Relaxed crystal structures

WGaAl4 (P6322), relaxed in r2SCAN:
{"group": "P6_322", "cell": {"a": 4.893, "c": 8.75}, "sites": [["W", "2c", "1/3", "2/3", 0.25], ["Ga", "2d", "1/3", "2/3", 0.75], ["Al", "2b", 0, 0, 0.25], ["Al", "6g", 0.6624, 0, 0]]}

SrGa2Al2 (I4/mmm), relaxed in r2SCAN:
{"group": "I4/mmm", "cell": {"a": 4.364, "c": 11}, "sites": [["Sr", "2a", 0, 0, 0], ["Al", "4d", 0, 0.5, 0.25], ["Ga", "4e", 0, 0, 0.3841]]}

MgGaAl (I41/amd), relaxed in r2SCAN:
{"group": "I4_1/amd", "origin": 1, "cell": {"a": 4.047, "c": 26.138}, "sites": [["Mg", "8e", 0, 0, 0.0828], ["Al", "8e", 0, 0, 0.2506], ["Ga", "8e", 0, 0, 0.4216]]}

Ni3GaAl3Si2 (I-4m2), relaxed in r2SCAN:
{"group": "I-4m2", "cell": {"a": 3.908, "c": 16.58}, "sites": [["Ga", "2a", 0, 0, 0], ["Si", "4e", 0, 0, 0.3331], ["Al", "2b", 0, 0, 0.5], ["Al", "4e", 0, 0, 0.1691], ["Ni", "4f", 0, 0.5, 0.0884], ["Ni", "2d", 0, 0.5, 0.75]]}

Ni3GaAl3Si2 (I-4m2), relaxed in PBE:
{"group": "I-4m2", "cell": {"a": 3.944, "c": 16.739}, "sites": [["Ga", "2a", 0, 0, 0], ["Si", "4e", 0, 0, 0.333], ["Al", "2b", 0, 0, 0.5], ["Al", "4e", 0, 0, 0.1693], ["Ni", "4f", 0, 0.5, 0.0887], ["Ni", "2d", 0, 0.5, 0.75]]}

ScGaAl2 (P4/mmm), relaxed in PBE:
{"group": "P4/mmm", "cell": {"a": 4.092, "c": 4.106}, "sites": [["Sc", "1a", 0, 0, 0], ["Ga", "1c", 0.5, 0.5, 0], ["Al", "2e", 0, 0.5, 0.5]]}

Ni2GaAl2Si (P-4m2), relaxed in r2SCAN:
{"group": "P-4m2", "cell": {"a": 3.92, "c": 5.561}, "sites": [["Ga", "1a", 0, 0, 0], ["Si", "1c", 0.5, 0.5, 0.5], ["Al", "1b", 0.5, 0.5, 0], ["Al", "1d", 0, 0, 0.5], ["Ni", "2g", 0, 0.5, 0.2622]]}

Ni2GaAl2 (P-3m1), relaxed in PBE:
{"group": "P-3m1", "cell": {"a": 4.052, "c": 4.919}, "sites": [["Ga", "1a", 0, 0, 0], ["Al", "2d", "1/3", "2/3", 0.6468], ["Ni", "2d", "1/3", "2/3", 0.1489]]}

Ni2GaAl2Ge (P-4m2), relaxed in r2SCAN:
{"group": "P-4m2", "cell": {"a": 3.97, "c": 5.593}, "sites": [["Ga", "1a", 0, 0, 0], ["Ge", "1c", 0.5, 0.5, 0.5], ["Al", "1b", 0.5, 0.5, 0], ["Al", "1d", 0, 0, 0.5], ["Ni", "2g", 0, 0.5, 0.2548]]}

Ni3GaAl4Si (P3m1), relaxed in r2SCAN:
{"group": "P3m1", "cell": {"a": 3.932, "c": 9.719}, "sites": [["Ni", "1a", 0, 0, 0], ["Ni", "1c", "2/3", "1/3", 0.3376], ["Ni", "1b", "1/3", "2/3", 0.653], ["Al", "1a", 0, 0, 0.2526], ["Al", "1c", "2/3", "1/3", 0.5797], ["Al", "1b", "1/3", "2/3", 0.908], ["Ga", "1a", 0, 0, 0.7497], ["Al", "1c", "2/3", "1/3", 0.0834], ["Si", "1b", "1/3", "2/3", 0.4105]]}

MgGaAl (Pnma), relaxed in PBE:
{"group": "Pnma", "cell": {"a": 7.058, "b": 4.059, "c": 7.91}, "sites": [["Mg", "4c", 0.0366, 0.25, 0.6657], ["Al", "4c", 0.1319, 0.25, 0.0579], ["Ga", "4c", 0.7578, 0.25, 0.1314]]}

Ni2GaAl2Si (I-42d), relaxed in r2SCAN:
{"group": "I-42d", "cell": {"a": 5.544, "c": 11.116}, "sites": [["Ga", "4a", 0, 0, 0], ["Si", "4b", 0, 0, 0.5], ["Al", "8c", 0, 0, 0.2472], ["Ni", "8d", 0.2641, 0.25, 0.125]]}
